Relaxed structures from a DFT study of a neutral C atom on Ge's site in H-covered Ge(110)

They can include metastable forms and reference structures, such as a clean host or a free molecule. Learned potentials proposed many of the starting structures, and made any amorphous part.

A slab (CGe107H24), relaxed in r2SCAN+rVV10 with the first 24 atoms held:
132
Lattice="12.0007 0 0 0 11.3144 0 0 0 32.5" pbc="T T F"
H 0 0.889 6
H 4 0.889 6
H 8.001 0.889 6
H 2 3.354 6
H 6 3.354 6
H 10.001 3.354 6
H 0 6.546 6
H 4 6.546 6
H 8.001 6.546 6
H 2 9.011 6
H 6 9.011 6
H 10.001 9.011 6
Ge 0 0 7.257
Ge 4 0 7.257
Ge 8.001 0 7.257
Ge 2 4.243 7.257
Ge 6 4.243 7.257
Ge 10.001 4.243 7.257
Ge 0 5.657 7.257
Ge 4 5.657 7.257
Ge 8.001 5.657 7.257
Ge 2 9.9 7.257
Ge 6 9.9 7.257
Ge 10.001 9.9 7.257
Ge 0 1.415 9.238
Ge 4 1.415 9.236
Ge 8.001 1.415 9.238
Ge 2 2.826 9.235
Ge 6 2.826 9.235
Ge 10.001 2.827 9.238
Ge -0.001 7.073 9.237
Ge 4 7.074 9.237
Ge 8.001 7.073 9.237
Ge 2 8.485 9.238
Ge 6.001 8.485 9.238
Ge 10.001 8.486 9.238
Ge 0 0.001 11.234
Ge 4 0 11.23
Ge 8 0.001 11.234
Ge 2 4.243 11.226
Ge 6.001 4.243 11.226
Ge 10.001 4.242 11.232
Ge -0.001 5.657 11.229
Ge 4 5.658 11.23
Ge 8.001 5.657 11.229
Ge 2 9.899 11.233
Ge 6.001 9.899 11.233
Ge 10.001 9.901 11.232
Ge 0 1.415 13.233
Ge 4 1.417 13.225
Ge 8 1.415 13.233
Ge 1.999 2.832 13.223
Ge 6.001 2.832 13.223
Ge 10.001 2.829 13.232
Ge 4 7.071 13.229
Ge 8.003 7.068 13.228
Ge 11.999 7.068 13.228
Ge 1.999 8.484 13.231
Ge 6.002 8.484 13.231
Ge 10.001 8.485 13.229
Ge 1.998 4.248 15.219
Ge 6.002 4.248 15.22
Ge 10.001 4.233 15.238
Ge 4 5.661 15.231
Ge 8.007 5.659 15.231
Ge 11.994 5.659 15.231
Ge 1.999 9.9 15.229
Ge 6.002 9.9 15.229
Ge 10.001 9.898 15.228
Ge 4 11.312 15.219
Ge 8.002 11.312 15.232
Ge 11.999 11.312 15.232
Ge 0.005 1.4 17.24
Ge 4 1.41 17.215
Ge 7.995 1.4 17.24
Ge 1.996 2.82 17.203
Ge 6.004 2.82 17.203
Ge 10.001 2.816 17.242
Ge 4 7.084 17.226
Ge 8.008 7.079 17.228
Ge 11.994 7.079 17.228
Ge 1.995 8.49 17.231
Ge 6.006 8.49 17.231
Ge 10.001 8.511 17.245
Ge 2 4.235 19.188
Ge 6.001 4.235 19.188
Ge 10.001 4.246 19.23
Ge 4 5.642 19.197
Ge 0.002 5.661 19.221
Ge 7.999 5.661 19.221
Ge 10.001 9.94 19.249
Ge 4 11.301 19.207
Ge 0.027 0.019 19.27
Ge 7.974 0.019 19.271
Ge 2.015 9.875 19.251
Ge 5.985 9.875 19.251
Ge 4 1.401 21.189
Ge 2.052 2.872 21.212
Ge 5.948 2.872 21.212
Ge 10.001 2.857 21.245
Ge 8.005 7.088 21.208
Ge 11.997 7.088 21.208
Ge 2.037 8.431 21.242
Ge 5.964 8.431 21.242
Ge 10.001 8.502 21.222
Ge 0.025 1.469 21.265
Ge 7.976 1.469 21.265
Ge 4 6.922 21.276
C 4 5.641 22.821
Ge 2.323 4.494 23.029
Ge 5.678 4.494 23.029
Ge 10.001 4.308 23.208
Ge 0.102 5.666 23.175
Ge 7.898 5.666 23.175
Ge 2.01 9.904 23.188
Ge 5.99 9.904 23.188
Ge 10.001 9.933 23.194
Ge 0.015 11.303 23.204
Ge 4 11.302 23.173
Ge 7.986 11.303 23.204
H 4 6.265 23.726
H 4 0.893 24.421
H 2.541 3.734 24.355
H 5.459 3.734 24.355
H 0.096 6.583 24.418
H 7.904 6.582 24.417
H 0.035 0.851 24.482
H 7.966 0.851 24.482
H 10.001 3.407 24.461
H 2.022 9.038 24.464
H 5.978 9.037 24.464
H 10 9.041 24.451

A slab (CGe107H24), relaxed in r2SCAN+rVV10 with the first 24 atoms held:
132
Lattice="12.0007 0 0 0 11.3144 0 0 0 32.5" pbc="T T F"
H 0 0.889 6
H 4 0.889 6
H 8.001 0.889 6
H 2 3.354 6
H 6 3.354 6
H 10.001 3.354 6
H 0 6.546 6
H 4 6.546 6
H 8.001 6.546 6
H 2 9.011 6
H 6 9.011 6
H 10.001 9.011 6
Ge 0 0 7.257
Ge 4 0 7.257
Ge 8.001 0 7.257
Ge 2 4.243 7.257
Ge 6 4.243 7.257
Ge 10.001 4.243 7.257
Ge 0 5.657 7.257
Ge 4 5.657 7.257
Ge 8.001 5.657 7.257
Ge 2 9.9 7.257
Ge 6 9.9 7.257
Ge 10.001 9.9 7.257
Ge 0.001 1.416 9.238
Ge 4 1.416 9.237
Ge 8 1.416 9.238
Ge 2 2.829 9.238
Ge 6 2.829 9.238
Ge 10.001 2.827 9.238
Ge -0.001 7.073 9.236
Ge 4 7.071 9.242
Ge 8.001 7.073 9.236
Ge 2 8.483 9.234
Ge 6 8.483 9.234
Ge 10.001 8.485 9.237
Ge 0.001 0 11.232
Ge 7.999 0 11.232
Ge 1.999 4.245 11.232
Ge 6.001 4.245 11.232
Ge 10.001 4.243 11.23
Ge 4 5.658 11.242
Ge 8.003 5.659 11.23
Ge 11.998 5.659 11.23
Ge 2 9.896 11.225
Ge 6.001 9.896 11.225
Ge 10.001 9.902 11.229
Ge 4 11.312 11.227
Ge 0 1.415 13.23
Ge 4 1.414 13.223
Ge 8 1.415 13.23
Ge 2.001 2.829 13.228
Ge 6 2.829 13.228
Ge 10.001 2.827 13.228
Ge 4 7.069 13.249
Ge 8.008 7.07 13.23
Ge 11.993 7.07 13.23
Ge 1.998 8.481 13.22
Ge 6.002 8.481 13.22
Ge 10.001 8.498 13.233
Ge 0.01 0.013 15.237
Ge 4 0 15.219
Ge 7.99 0.013 15.237
Ge 1.999 4.244 15.226
Ge 6.002 4.244 15.226
Ge 10.001 4.217 15.243
Ge 8.008 5.649 15.225
Ge 11.993 5.649 15.225
Ge 1.997 9.903 15.206
Ge 6.003 9.903 15.206
Ge 10.001 9.916 15.236
Ge 4 5.651 15.257
Ge 4 1.423 17.212
Ge 10.001 2.78 17.242
Ge 2.028 2.866 17.246
Ge 5.973 2.866 17.246
Ge 8.002 7.06 17.222
Ge 11.999 7.06 17.222
Ge 1.999 8.484 17.192
Ge 6.002 8.484 17.192
Ge 10.001 8.482 17.219
Ge 0.039 1.407 17.259
Ge 7.962 1.407 17.259
Ge 4 7.083 17.254
Ge 4 0.003 19.2
Ge 10.001 4.192 19.231
Ge 8.01 5.618 19.205
Ge 11.992 5.618 19.205
Ge 2.049 9.844 19.214
Ge 5.952 9.844 19.214
Ge 10.001 9.903 19.211
Ge 0.035 11.275 19.249
Ge 7.965 11.275 19.249
Ge 2.045 4.293 19.255
Ge 5.955 4.293 19.255
Ge 4 5.845 19.386
C 4 7.089 21.019
Ge 2.272 8.27 21.105
Ge 5.728 8.271 21.105
Ge 0.026 1.383 21.241
Ge 4 1.398 21.214
Ge 7.974 1.383 21.241
Ge 2.013 2.83 21.219
Ge 5.987 2.83 21.219
Ge 10.001 2.773 21.238
Ge 0.06 7.05 21.167
Ge 7.94 7.05 21.167
Ge 10.001 8.458 21.17
Ge 4 5.965 22.687
Ge 2.1 4.443 23.044
Ge 5.9 4.443 23.044
Ge 2.09 9.74 23.077
Ge 5.91 9.74 23.078
Ge 0.069 11.14 23.121
Ge 7.931 11.14 23.121
Ge 10.001 4.247 23.18
Ge 8.005 5.65 23.154
Ge 11.997 5.65 23.154
Ge 10.001 9.849 23.157
Ge 4 11.235 23.154
H 4.001 6.97 23.858
H 0.195 0.629 24.433
H 7.805 0.629 24.433
H 4 0.766 24.441
H 2.422 3.741 24.377
H 5.579 3.74 24.377
H 8.005 6.555 24.401
H 11.996 6.555 24.4
H 2.077 8.907 24.375
H 5.923 8.907 24.375
H 10.001 8.94 24.401
H 10.001 3.385 24.458

A slab (CGe107H24), relaxed in r2SCAN+rVV10 with the first 24 atoms held:
132
Lattice="12.0007 0 0 0 11.3144 0 0 0 32.5" pbc="T T F"
H 0 0.889 6
H 4 0.889 6
H 8.001 0.889 6
H 2 3.354 6
H 6 3.354 6
H 10.001 3.354 6
H 0 6.546 6
H 4 6.546 6
H 8.001 6.546 6
H 2 9.011 6
H 6 9.011 6
H 10.001 9.011 6
Ge 0 0 7.257
Ge 4 0 7.257
Ge 8.001 0 7.257
Ge 2 4.243 7.257
Ge 6 4.243 7.257
Ge 10.001 4.243 7.257
Ge 0 5.657 7.257
Ge 4 5.657 7.257
Ge 8.001 5.657 7.257
Ge 2 9.9 7.257
Ge 6 9.9 7.257
Ge 10.001 9.9 7.257
Ge 0.002 1.417 9.236
Ge 4 1.419 9.234
Ge 7.999 1.417 9.236
Ge 2.001 2.831 9.236
Ge 6 2.832 9.237
Ge 10.001 2.826 9.236
Ge 8.002 7.071 9.237
Ge 11.999 7.071 9.237
Ge 2.001 8.481 9.236
Ge 6 8.481 9.236
Ge 10.001 8.484 9.236
Ge 4 7.067 9.251
Ge 4 0 11.222
Ge 1.999 4.247 11.229
Ge 6.002 4.247 11.23
Ge 10.001 4.23 11.236
Ge 8.007 5.659 11.233
Ge 11.994 5.659 11.233
Ge 2.003 9.9 11.225
Ge 5.998 9.9 11.224
Ge 10.001 9.904 11.224
Ge 0.002 11.313 11.227
Ge 7.998 11.313 11.226
Ge 4 5.66 11.262
Ge 0.012 1.398 13.233
Ge 4 1.409 13.219
Ge 7.988 1.398 13.233
Ge 2 2.824 13.216
Ge 6.001 2.824 13.216
Ge 10.001 2.808 13.235
Ge 8.006 7.084 13.224
Ge 11.995 7.084 13.224
Ge 2.001 8.488 13.222
Ge 6 8.488 13.222
Ge 10.001 8.515 13.237
Ge 4 7.078 13.276
Ge 2.003 4.248 15.201
Ge 5.997 4.248 15.201
Ge 10.001 4.254 15.209
Ge 0.002 5.665 15.214
Ge 7.998 5.665 15.214
Ge 2.03 9.858 15.245
Ge 5.97 9.858 15.244
Ge 10.001 9.947 15.238
Ge 4 11.307 15.217
Ge 0.042 0.008 15.254
Ge 7.959 0.008 15.254
Ge 4 5.651 15.289
Ge 4 1.426 17.198
Ge 0.036 1.479 17.228
Ge 7.965 1.479 17.228
Ge 10.001 2.842 17.202
Ge 2.057 2.908 17.238
Ge 5.943 2.908 17.237
Ge 8.006 7.086 17.207
Ge 11.995 7.086 17.207
Ge 2.045 8.417 17.249
Ge 5.955 8.417 17.249
Ge 10.001 8.506 17.206
Ge 4 6.874 17.452
C 4 5.664 19.145
Ge 0.008 0.028 19.183
Ge 4 0.012 19.193
Ge 7.993 0.028 19.183
Ge 10.001 4.249 19.193
Ge 2.273 4.451 19.178
Ge 5.728 4.451 19.178
Ge 0.058 5.666 19.189
Ge 7.942 5.666 19.189
Ge 1.996 9.914 19.173
Ge 6.004 9.914 19.173
Ge 10.001 9.934 19.19
Ge 4 6.868 20.82
Ge 0.047 1.486 21.137
Ge 7.954 1.486 21.137
Ge 2.065 2.919 21.136
Ge 5.936 2.919 21.136
Ge 2.046 8.401 21.077
Ge 5.954 8.401 21.077
Ge 4 1.424 21.192
Ge 10.001 2.84 21.186
Ge 8.011 7.088 21.166
Ge 11.99 7.088 21.166
Ge 10.001 8.516 21.178
Ge 4 5.665 22.951
Ge 2.01 4.297 23.141
Ge 5.991 4.297 23.141
Ge 8.002 5.666 23.146
Ge 11.999 5.666 23.146
Ge 2.038 9.83 23.063
Ge 5.962 9.83 23.063
Ge 10 10.002 23.106
Ge 0.073 11.298 23.068
Ge 4 11.257 23.127
Ge 7.927 11.298 23.068
Ge 10.001 4.277 23.154
H 4.001 6.801 23.994
H 1.995 8.971 24.342
H 6.005 8.972 24.342
H 0.161 0.816 24.364
H 4 0.78 24.42
H 7.839 0.816 24.364
H 2.059 3.419 24.405
H 5.942 3.419 24.405
H 10.001 3.386 24.412
H 8.004 6.559 24.402
H 11.998 6.559 24.402
H 10.001 9.149 24.391

A slab (CGe107H24), relaxed in r2SCAN+rVV10 with the first 24 atoms held:
132
Lattice="12.0007 0 0 0 11.3144 0 0 0 32.5" pbc="T T F"
H 0 0.889 6
H 4 0.889 6
H 8.001 0.889 6
H 2 3.354 6
H 6 3.354 6
H 10.001 3.354 6
H 0 6.546 6
H 4 6.546 6
H 8.001 6.546 6
H 2 9.011 6
H 6 9.011 6
H 10.001 9.011 6
Ge 0 0 7.257
Ge 4 0 7.257
Ge 8.001 0 7.257
Ge 2 4.243 7.257
Ge 6 4.243 7.257
Ge 10.001 4.243 7.257
Ge 0 5.657 7.257
Ge 4 5.657 7.257
Ge 8.001 5.657 7.257
Ge 2 9.9 7.257
Ge 6 9.9 7.257
Ge 10.001 9.9 7.257
Ge 0.002 1.418 9.234
Ge 4 1.417 9.231
Ge 7.999 1.418 9.234
Ge 2.003 2.827 9.234
Ge 5.998 2.828 9.234
Ge 10.001 2.824 9.232
Ge 8.006 7.071 9.239
Ge 11.996 7.071 9.239
Ge 2.001 8.479 9.234
Ge 6 8.479 9.233
Ge 10.001 8.495 9.242
Ge 4 7.065 9.261
Ge 0.013 0.014 11.233
Ge 4 0.003 11.219
Ge 7.987 0.014 11.233
Ge 2.001 4.242 11.226
Ge 5.999 4.242 11.227
Ge 10.001 4.215 11.238
Ge 8.006 5.645 11.226
Ge 11.995 5.645 11.226
Ge 2.001 9.903 11.215
Ge 5.999 9.903 11.215
Ge 10 9.92 11.235
Ge 4 5.652 11.279
Ge 4 1.421 13.213
Ge 10.001 2.778 13.234
Ge 2.031 2.87 13.247
Ge 5.969 2.87 13.247
Ge 0.003 7.066 13.214
Ge 7.997 7.066 13.214
Ge 2.004 8.483 13.202
Ge 5.996 8.483 13.202
Ge 10.001 8.476 13.209
Ge 0.043 1.404 13.254
Ge 7.958 1.404 13.253
Ge 4 7.078 13.298
Ge 10.001 4.225 15.197
Ge 8.005 5.641 15.203
Ge 11.996 5.641 15.203
Ge 2.06 9.819 15.239
Ge 5.94 9.819 15.239
Ge 10.001 9.886 15.202
Ge 0.037 11.249 15.229
Ge 7.964 11.249 15.229
Ge 4 11.306 15.195
Ge 2.044 4.31 15.253
Ge 5.956 4.31 15.253
Ge 4 5.85 15.467
Ge 0.005 1.394 17.179
Ge 4 1.407 17.188
Ge 7.995 1.394 17.179
Ge 1.996 2.818 17.18
Ge 6.005 2.818 17.18
Ge 10.001 2.802 17.181
Ge 0.063 7.056 17.186
C 4 7.059 17.171
Ge 7.937 7.056 17.186
Ge 2.273 8.274 17.182
Ge 5.727 8.273 17.182
Ge 10.001 8.47 17.187
Ge 4 5.849 18.867
Ge 2.042 4.312 19.103
Ge 5.958 4.312 19.103
Ge 2.057 9.815 19.128
Ge 5.944 9.815 19.128
Ge 0.036 11.247 19.127
Ge 7.964 11.247 19.126
Ge 10.001 4.226 19.166
Ge 8.007 5.646 19.173
Ge 11.995 5.646 19.173
Ge 10 9.882 19.173
Ge 4 11.299 19.178
Ge 4 7.084 21.012
Ge 0.048 1.404 21.093
Ge 7.952 1.404 21.093
Ge 10 2.767 21.114
Ge 2.034 2.869 21.104
Ge 5.966 2.869 21.104
Ge 4 1.418 21.152
Ge 0 7.064 21.168
Ge 8.001 7.064 21.168
Ge 2.003 8.48 21.166
Ge 5.997 8.48 21.166
Ge 10.001 8.481 21.175
Ge 4 5.647 22.985
Ge 0.023 0.014 23.097
Ge 7.978 0.014 23.097
Ge 10.001 4.195 23.095
Ge 2.01 4.261 23.095
Ge 5.99 4.261 23.095
Ge 8.014 5.606 23.121
Ge 11.988 5.606 23.121
Ge 2.005 9.92 23.131
Ge 5.996 9.92 23.13
Ge 10.001 9.966 23.11
Ge 4 11.31 23.132
H 4.001 6.647 24.16
H 0.026 0.922 24.343
H 7.975 0.922 24.342
H 2.071 3.364 24.346
H 5.93 3.365 24.346
H 4 0.885 24.39
H 10.001 3.312 24.359
H 8.039 6.474 24.394
H 11.962 6.474 24.394
H 1.995 9.039 24.395
H 6.005 9.039 24.394
H 10.001 9.107 24.39

A slab (CGe107H24), relaxed in r2SCAN+rVV10 with the first 24 atoms held:
132
Lattice="12.0007 0 0 0 11.3144 0 0 0 32.5" pbc="T T F"
H 0 0.889 6
H 4 0.889 6
H 8.001 0.889 6
H 2 3.354 6
H 6 3.354 6
H 10.001 3.354 6
H 0 6.546 6
H 4 6.546 6
H 8.001 6.546 6
H 2 9.011 6
H 6 9.011 6
H 10.001 9.011 6
Ge 0 0 7.257
Ge 4 0 7.257
Ge 8.001 0 7.257
Ge 2 4.243 7.257
Ge 6 4.243 7.257
Ge 10.001 4.243 7.257
Ge 0 5.657 7.257
Ge 4 5.657 7.257
Ge 8.001 5.657 7.257
Ge 2 9.9 7.257
Ge 6 9.9 7.257
Ge 10.001 9.9 7.257
Ge 4 1.422 9.227
Ge 10.001 2.792 9.232
Ge 0.004 7.07 9.229
Ge 7.997 7.07 9.229
Ge 2.008 8.475 9.219
Ge 5.992 8.475 9.218
Ge 10.001 8.473 9.223
Ge 0.035 1.406 9.253
Ge 7.965 1.406 9.253
Ge 2.03 2.864 9.256
Ge 5.97 2.865 9.256
Ge 4 7.067 9.284
Ge 10.001 4.221 11.202
Ge 8.006 5.638 11.207
Ge 11.995 5.638 11.207
Ge 2.06 9.821 11.243
Ge 5.941 9.821 11.243
Ge 10.001 9.892 11.204
Ge 0.036 11.254 11.229
Ge 4 11.305 11.201
Ge 7.964 11.254 11.229
Ge 2.041 4.305 11.257
Ge 5.96 4.305 11.257
Ge 4 5.842 11.458
Ge 0.007 1.393 13.184
Ge 4 1.408 13.19
Ge 7.993 1.393 13.184
Ge 1.997 2.817 13.186
Ge 6.004 2.817 13.186
Ge 10.001 2.798 13.185
Ge 0.064 7.057 13.184
C 4 7.057 13.166
Ge 7.937 7.056 13.184
Ge 2.274 8.273 13.18
Ge 5.727 8.273 13.18
Ge 10.001 8.47 13.183
Ge 4 5.85 14.876
Ge 2.044 4.312 15.109
Ge 5.956 4.312 15.109
Ge 2.061 9.815 15.126
Ge 5.939 9.815 15.126
Ge 0.038 11.245 15.133
Ge 7.963 11.245 15.133
Ge 10.001 4.225 15.168
Ge 8.005 5.642 15.166
Ge 11.996 5.642 15.166
Ge 10.001 9.884 15.167
Ge 4 11.302 15.179
Ge 4 7.077 17.047
Ge 0.043 1.403 17.107
Ge 7.958 1.403 17.107
Ge 10.001 2.777 17.13
Ge 2.031 2.869 17.115
Ge 5.97 2.869 17.115
Ge 4 1.419 17.158
Ge 0.003 7.064 17.157
Ge 7.998 7.064 17.157
Ge 2.004 8.48 17.164
Ge 5.996 8.48 17.164
Ge 10.001 8.475 17.161
Ge 0.013 0.017 19.131
Ge 7.987 0.017 19.131
Ge 2 4.236 19.138
Ge 6 4.236 19.138
Ge 10.001 4.207 19.132
Ge 4 5.645 19.058
Ge 8.007 5.64 19.143
Ge 11.994 5.64 19.143
Ge 2 9.905 19.149
Ge 6.001 9.905 19.149
Ge 10.001 9.922 19.132
Ge 4 0.005 19.155
Ge 0.004 1.413 21.138
Ge 7.997 1.413 21.138
Ge 2.003 2.827 21.139
Ge 5.997 2.827 21.139
Ge 10.001 2.82 21.144
Ge 4 7.069 21.061
Ge 8.009 7.069 21.129
Ge 11.993 7.069 21.129
Ge 1.999 8.476 21.128
Ge 6.002 8.476 21.127
Ge 10.001 8.498 21.127
Ge 4 1.411 21.153
Ge 4 5.655 23.049
Ge 2.003 4.272 23.098
Ge 5.998 4.272 23.098
Ge 10.001 4.258 23.111
Ge 8.005 5.648 23.108
Ge 11.997 5.648 23.108
Ge 2.002 9.896 23.108
Ge 5.999 9.897 23.108
Ge 10.001 9.914 23.109
Ge 0.007 11.289 23.105
Ge 4 11.283 23.118
Ge 7.994 11.289 23.105
H 4 6.595 24.271
H 0.015 0.871 24.359
H 4.001 0.853 24.38
H 7.986 0.871 24.359
H 2.023 3.387 24.36
H 5.978 3.387 24.36
H 10.001 3.366 24.367
H 8.003 6.541 24.364
H 11.999 6.541 24.364
H 1.996 9.003 24.364
H 6.005 9.004 24.363
H 10.001 9.015 24.36
